Relaxed point defects in Mg3Sn3Ga10P16 (P-43n)

Each is one defect in a periodic cell, named by the atoms that it adds and removes. Nearby atoms may have rearranged, and its site needn't be the most stable one. Unless it was free, the lattice is the bulk crystal's, which may come from another functional.

Ga in place of one Sn atom (Ga41Mg12P64Sn11, charge -1), relaxed in r2SCAN:
128
Lattice="11.1973 11.1973 0 11.1973 0 -11.1973 0 11.1973 -11.1973" pbc="T T T"
P 12.604 12.612 -20.992
P 20.989 20.995 -20.987
P 15.344 15.501 -20.938
P 18.165 18.179 -20.864
Ga 11.205 11.208 -19.683
Ga 14.036 14.054 -19.627
Ga 16.759 16.772 -19.55
Ga 19.578 19.579 -19.585
P 12.569 9.82 -18.325
P 9.821 12.578 -18.325
P 15.406 12.744 -18.185
P 12.728 15.422 -18.181
P 18.192 15.395 -18.214
P 15.391 18.197 -18.21
P 20.865 18.176 -18.171
P 18.176 20.862 -18.17
Sn 11.205 8.39 -16.782
Mg 8.396 11.2 -16.799
Mg 14.003 11.199 -16.802
Sn 11.208 14.002 -16.797
Ga 16.795 14.08 -16.806
Ga 14.082 16.797 -16.806
Ga 19.507 16.792 -16.802
Ga 16.789 19.505 -16.804
P 12.736 6.972 -15.408
P 15.412 9.661 -15.407
P 6.972 12.726 -15.415
P 18.171 12.726 -15.422
P 9.663 15.415 -15.418
P 15.393 15.391 -15.394
P 20.865 15.427 -15.413
P 12.732 18.173 -15.418
P 18.201 18.203 -15.396
P 15.422 20.868 -15.42
P 9.815 9.823 -15.265
P 12.577 12.568 -15.264
Ga 16.8 16.796 -14.085
Mg 11.233 5.573 -13.965
Ga 14.04 8.345 -13.966
Ga 8.418 8.403 -13.978
Sn 5.591 11.204 -13.981
Sn 16.799 11.192 -13.992
Ga 8.379 14.013 -14.003
Ga 13.985 13.981 -13.987
Ga 19.584 14.01 -14.013
Mg 11.195 16.798 -14.004
Ga 14.01 19.586 -14.012
Ga 11.206 11.186 -13.905
P 15.347 6.896 -12.653
P 6.972 15.422 -12.729
P 18.177 15.422 -12.728
P 15.419 18.172 -12.731
P 9.831 7.126 -12.574
P 7.136 9.817 -12.575
P 12.605 9.781 -12.598
P 18.328 9.812 -12.566
P 4.062 12.588 -12.57
P 9.794 12.597 -12.604
P 15.263 12.576 -12.573
P 20.999 12.613 -12.602
P 12.574 15.266 -12.576
P 9.822 18.325 -12.574
P 12.6 20.992 -12.601
P 12.646 4.143 -12.493
Ga 11.235 2.751 -11.222
Sn 8.411 5.599 -11.194
Ga 13.999 5.597 -11.199
Mg 5.599 8.402 -11.202
Ga 11.237 8.443 -11.168
Mg 16.761 8.363 -11.227
Ga 2.715 11.209 -11.196
Ga 8.486 11.191 -11.191
Ga 13.913 11.188 -11.198
Ga 19.684 11.203 -11.201
Ga 11.196 13.908 -11.198
Mg 5.561 14.039 -11.175
Mg 16.799 13.996 -11.202
Sn 8.39 16.797 -11.193
Sn 13.998 16.795 -11.193
Ga 11.194 19.683 -11.196
P 12.653 7.053 -9.9
P 9.828 4.063 -9.818
P 4.07 9.825 -9.82
P 9.801 9.78 -9.796
P 15.266 9.814 -9.822
P 7.12 12.581 -9.83
P 12.603 12.599 -9.793
P 18.325 12.572 -9.816
P 9.821 15.263 -9.82
P 12.575 18.332 -9.817
P 6.974 6.979 -9.668
P 15.423 15.414 -9.664
Ga 13.959 8.367 -8.454
Ga 11.2 11.186 -8.482
Ga 8.416 2.791 -8.414
Mg 11.234 5.622 -8.443
Ga 2.789 8.417 -8.408
Ga 8.392 8.381 -8.384
Sn 5.6 11.205 -8.391
Sn 16.788 11.191 -8.397
Ga 8.408 13.981 -8.413
Ga 14.009 14.007 -8.382
Mg 11.194 16.797 -8.4
Ga 5.602 5.599 -8.311
P 12.583 9.803 -7.141
P 9.825 12.574 -7.133
P 7.003 4.194 -6.999
P 4.195 7.003 -7.002
P 9.675 6.964 -6.983
P 6.979 9.662 -6.976
P 15.418 12.731 -6.971
P 12.725 15.419 -6.976
Ga 5.591 2.891 -5.587
Ga 2.885 5.597 -5.59
Ga 8.311 5.604 -5.593
Ga 5.599 8.317 -5.59
Sn 11.197 8.397 -5.603
Mg 8.399 11.198 -5.606
Mg 13.989 11.196 -5.604
Sn 11.198 13.994 -5.589
P 4.193 4.198 -4.184
P 6.995 7.003 -4.184
P 9.819 9.825 -4.069
P 12.588 12.584 -4.058
Ga 5.562 5.627 -2.846
Ga 8.41 8.411 -2.787
Ga 2.758 2.832 -2.746
Ga 11.2 11.207 -2.718
